Relaxed structures: F-43m ZnTe(100) on Fm-3m CaS(100)

4 cells of ZnTe(100) on 5 of CaS(100), with [01-1] along [01-3]; the film is strained by +4.4% and +4.4% in the plane and −5.1% along its normal. The learned potential PET-MAD placed the film on the substrate, for up to three pairs of terminations. DFT then relaxed up to 6 Å on each side of the interface, with the rest of the substrate held and the rest of the film rigid, and the same atoms of each slab alone.

The interface (35 Ca, 35 S, 24 Te and 24 Zn atoms), relaxed in r2SCAN+rVV10:
118
Lattice="4.0193 8.0386 0 -8.0386 4.0193 0 0 0 48" pbc="T T F"
S -2.006 2.008 6.548
S -6.026 6.027 6.548
S -2.006 6.027 6.548
S 2.013 6.027 6.548
S -2.006 10.046 6.548
Ca -4.016 4.017 6.63
Ca 0.003 4.017 6.63
Ca -4.016 8.036 6.63
Ca 0.003 8.036 6.63
Ca -4.016 12.055 6.63
S 0 -0.001 9.423
Ca -2.007 2.009 9.388
S -4.019 4.019 9.423
S 0 4.019 9.423
Ca -6.027 6.028 9.388
Ca -2.007 6.028 9.388
Ca 2.012 6.028 9.388
S -4.019 8.038 9.423
S 0 8.038 9.423
Ca -2.007 10.047 9.388
Ca 0 0 12.246
S -2.01 2.01 12.246
Ca -4.019 4.019 12.246
Ca 0 4.019 12.246
S -6.029 6.029 12.246
S -2.01 6.029 12.246
S 2.01 6.029 12.246
Ca -4.019 8.039 12.246
Ca 0 8.039 12.246
S -2.01 10.048 12.246
S 0 0 15.088
Ca -2.01 2.01 15.088
S -4.019 4.019 15.088
S 0 4.019 15.088
Ca -6.029 6.029 15.088
Ca -2.01 6.029 15.088
Ca 2.01 6.029 15.088
S -4.019 8.039 15.088
S 0 8.039 15.088
Ca -2.01 10.048 15.088
Ca 0 0 17.93
S -2.01 2.01 17.93
Ca -4.019 4.019 17.93
Ca 0 4.019 17.93
S -6.029 6.029 17.93
S -2.01 6.029 17.93
S 2.01 6.029 17.93
Ca -4.019 8.039 17.93
Ca 0 8.039 17.93
S -2.01 10.048 17.93
S 0.011 4 20.73
Ca -2.032 6.024 20.723
Ca 2.025 6.036 20.734
S -0.018 8.053 20.734
Ca -2.006 1.998 20.773
S -7.996 4.02 20.819
S -4.053 4.005 20.799
Ca -6.018 6.032 20.773
S -4.017 8.05 20.797
Ca -2.011 10.047 20.776
S -2.033 6.019 23.435
Ca -0.07 4.088 23.488
S 1.984 6.03 23.459
Ca 0.033 7.936 23.506
S -2.002 1.988 23.554
Ca -3.914 4.005 23.675
S -6.009 6.065 23.733
Ca 3.932 8.039 23.727
Ca -4.025 8.064 23.686
S -1.983 10.026 23.837
Zn -6.356 6.589 26.015
Zn -1.206 9.543 26.043
Te -1.625 7.131 26.841
Te -5.568 8.893 26.831
Te 0.181 0.742 26.935
Te -3.651 3.322 26.888
Zn -1.716 2.052 28.327
Zn 0.4 6.052 28.271
Zn -5.721 4.035 28.412
Zn -3.627 7.998 28.405
Te -0.642 4.049 29.751
Te -4.675 6.022 29.843
Te 1.361 8.047 29.778
Te -2.667 10.042 29.836
Zn 1.359 3.02 31.244
Zn -2.66 5.029 31.244
Zn 3.369 7.039 31.244
Zn -0.651 9.049 31.244
Te 0.354 1.01 32.688
Te -3.665 3.02 32.688
Te 2.364 5.029 32.688
Te -1.656 7.039 32.688
Zn -1.656 2.015 34.132
Zn -5.675 4.024 34.132
Zn 0.354 6.034 34.132
Zn -3.665 8.044 34.132
Te -0.651 4.024 35.576
Te -4.67 6.034 35.576
Te 1.359 8.044 35.576
Te -2.66 10.053 35.576
Zn 1.359 3.02 37.02
Zn -2.66 5.029 37.02
Zn 3.369 7.039 37.02
Zn -0.651 9.049 37.02
Te 0.349 1.005 38.466
Te -3.664 3.028 38.466
Te 2.365 5.038 38.466
Te -1.661 7.034 38.466
Zn -1.658 2.015 39.926
Zn -5.677 4.025 39.927
Zn 0.352 6.035 39.927
Zn -3.667 8.044 39.926
Te -0.473 3.938 41.448
Te -4.858 6.129 41.448
Te 1.171 8.139 41.448
Te -2.482 9.967 41.448
Zn -2.668 5.029 41.483
Zn 3.361 7.038 41.483

The strained slab of F-43m ZnTe(100) alone (24 Te and 24 Zn atoms), relaxed in r2SCAN+rVV10:
48
Lattice="4.0193 8.0386 0 -8.0386 4.0193 0 0 0 28" pbc="T T F"
Te 0.27 0.831 6.681
Zn 1.364 3.024 6.652
Te -3.569 3.207 6.683
Te 2.46 5.215 6.681
Te -1.74 6.859 6.684
Zn -0.642 9.052 6.656
Zn -1.654 2.01 8.199
Zn -5.673 4.019 8.201
Zn 0.358 6.029 8.201
Zn -3.664 8.039 8.199
Te -0.638 4.016 9.666
Te -4.673 6.034 9.666
Te 1.356 8.044 9.666
Te -2.647 10.044 9.667
Zn 1.363 3.013 11.109
Zn -2.656 5.023 11.109
Zn 3.373 7.032 11.109
Zn -0.647 9.042 11.109
Te 0.358 1.003 12.553
Te -3.661 3.013 12.553
Te 2.368 5.023 12.553
Te -1.651 7.032 12.553
Zn -1.651 2.008 13.997
Zn -5.671 4.018 13.997
Zn 0.358 6.028 13.997
Zn -3.661 8.037 13.997
Te -0.647 4.018 15.441
Te -4.666 6.027 15.441
Te 1.363 8.037 15.441
Te -2.656 10.047 15.441
Zn 1.363 3.013 16.885
Zn -2.656 5.023 16.885
Zn 3.373 7.032 16.885
Zn -0.647 9.042 16.885
Te 0.353 0.999 18.331
Te -3.659 3.022 18.331
Te 2.369 5.031 18.331
Te -1.656 7.028 18.331
Zn -1.653 2.008 19.791
Zn -5.673 4.019 19.793
Zn 0.356 6.029 19.793
Zn -3.663 8.037 19.791
Te -0.468 3.931 21.313
Zn -2.664 5.022 21.348
Te -4.853 6.123 21.313
Zn 3.365 7.032 21.348
Te 1.175 8.132 21.313
Te -2.478 9.96 21.313

The interface (35 Ca, 35 S, 24 Te and 24 Zn atoms), relaxed in r2SCAN+rVV10:
118
Lattice="4.0193 8.0386 0 -8.0386 4.0193 0 0 0 51.2" pbc="T T F"
S -2.006 2.008 6.609
S -6.026 6.027 6.609
S -2.006 6.027 6.609
S 2.013 6.027 6.609
S -2.006 10.046 6.609
Ca -4.016 4.017 6.69
Ca 0.003 4.017 6.69
Ca -4.016 8.036 6.69
Ca 0.003 8.036 6.69
Ca -4.016 12.055 6.69
Ca -2.007 2.009 9.449
Ca -6.027 6.028 9.449
Ca -2.007 6.028 9.449
Ca 2.012 6.028 9.449
Ca -2.007 10.047 9.449
S 0 -0.001 9.484
S -4.019 4.019 9.484
S 0 4.019 9.484
S -4.019 8.038 9.484
S 0 8.038 9.484
Ca 0 0 12.306
S -2.01 2.01 12.306
Ca -4.019 4.019 12.306
Ca 0 4.019 12.306
S -6.029 6.029 12.306
S -2.01 6.029 12.306
S 2.01 6.029 12.306
Ca -4.019 8.039 12.306
Ca 0 8.039 12.306
S -2.01 10.048 12.306
S 0 0 15.149
Ca -2.01 2.01 15.149
S -4.019 4.019 15.149
S 0 4.019 15.149
Ca -6.029 6.029 15.149
Ca -2.01 6.029 15.149
Ca 2.01 6.029 15.149
S -4.019 8.039 15.149
S 0 8.039 15.149
Ca -2.01 10.048 15.149
Ca 0 0 17.991
S -2.01 2.01 17.991
Ca -4.019 4.019 17.991
Ca 0 4.019 17.991
S -6.029 6.029 17.991
S -2.01 6.029 17.991
S 2.01 6.029 17.991
Ca -4.019 8.039 17.991
Ca 0 8.039 17.991
S -2.01 10.048 17.991
Ca -2.015 2.009 20.827
S -8.036 4.017 20.82
S -4.025 4.019 20.827
S 0 4.017 20.799
Ca -6.026 6.028 20.83
Ca -2.011 6.026 20.832
Ca 2.016 6.025 20.828
S -4.011 8.035 20.826
S -0.001 8.036 20.823
Ca -2.008 10.046 20.853
S -2.019 2.027 23.642
Ca -4.031 4.016 23.629
Ca 0.002 4.017 23.56
S 2.023 6.003 23.642
Ca -4.007 8.036 23.627
Ca 0.011 8.026 23.611
Ca 4.013 8.04 23.603
S -6.053 6.035 23.661
S -1.985 6.016 23.666
S -2.008 10.044 23.732
Te -4.023 6.02 26.656
Te 2.022 8.112 26.761
Zn -2.519 5.414 28.564
Zn -5.547 6.598 28.558
Zn 3.373 7.167 28.63
Zn 0.596 8.884 28.648
Te -3.002 3.117 29.902
Te -7.099 4.931 29.89
Te -0.966 7.093 29.892
Te -5.07 8.917 29.884
Zn -1.017 2.028 31.348
Zn -5.064 4.001 31.359
Zn 0.997 5.987 31.35
Zn -3.007 8.041 31.354
Te -0.016 4.011 32.796
Te -4.035 6.02 32.796
Te 1.994 8.03 32.796
Te -2.026 10.039 32.796
Zn -2.026 5.015 34.24
Zn -6.045 7.025 34.24
Zn -0.016 9.035 34.24
Zn -4.035 11.044 34.24
Te -3.03 3.006 35.684
Te -7.05 5.015 35.684
Te -1.021 7.025 35.684
Te -5.04 9.035 35.684
Zn -1.021 2.001 37.128
Zn -5.04 4.011 37.128
Zn 0.989 6.02 37.128
Zn -3.03 8.03 37.128
Te -0.016 4.011 38.572
Te -4.035 6.02 38.572
Te 1.994 8.03 38.572
Te -2.026 10.039 38.572
Zn -2.047 5.023 40.008
Zn -6.026 7.011 40.009
Zn 0.003 9.02 40.009
Zn -4.057 11.052 40.008
Te -3.034 3.006 41.474
Te -7.052 5.014 41.475
Te -1.023 7.023 41.475
Te -5.043 9.034 41.474
Zn -0.744 2.556 42.761
Zn -5.318 3.455 42.767
Zn 0.711 5.464 42.767
Zn -2.754 8.585 42.761
Te -0.037 4.019 44.658
Te -2.047 10.048 44.658

The strained slab of F-43m ZnTe(100) alone (24 Te and 24 Zn atoms), relaxed in r2SCAN+rVV10:
48
Lattice="4.0193 8.0386 0 -8.0386 4.0193 0 0 0 32" pbc="T T F"
Te -4.043 6.004 7.023
Te 1.986 8.013 7.024
Zn -2.58 5.29 8.903
Zn -5.492 6.746 8.903
Zn 3.449 7.299 8.904
Zn 0.536 8.756 8.904
Te -3.031 3.001 10.208
Te -7.052 5.012 10.208
Te -1.023 7.021 10.208
Te -5.041 9.03 10.208
Zn -1.013 2.015 11.671
Zn -5.054 3.982 11.67
Zn 0.975 5.992 11.67
Zn -3.023 8.044 11.671
Te -0.018 4.003 13.113
Te -4.037 6.012 13.113
Te 1.992 8.022 13.113
Te -2.028 10.032 13.113
Zn -2.027 5.008 14.557
Zn -6.047 7.017 14.557
Zn -0.018 9.027 14.557
Zn -4.037 11.036 14.557
Te -3.032 2.998 16.001
Te -7.052 5.008 16.001
Te -1.023 7.017 16.001
Te -5.042 9.027 16.001
Zn -1.023 1.993 17.445
Zn -5.042 4.003 17.445
Zn 0.987 6.012 17.445
Zn -3.032 8.022 17.445
Te -0.018 4.003 18.889
Te -4.037 6.012 18.889
Te 1.992 8.022 18.889
Te -2.028 10.032 18.889
Zn -2.049 5.015 20.325
Zn -6.028 7.003 20.326
Zn 0.001 9.012 20.326
Zn -4.059 11.044 20.325
Te -3.036 2.998 21.791
Te -7.054 5.006 21.792
Te -1.025 7.016 21.792
Te -5.045 9.027 21.791
Zn -0.746 2.548 23.078
Zn -5.32 3.447 23.084
Zn 0.709 5.456 23.084
Zn -2.756 8.577 23.078
Te -0.039 4.011 24.975
Te -2.049 10.04 24.975
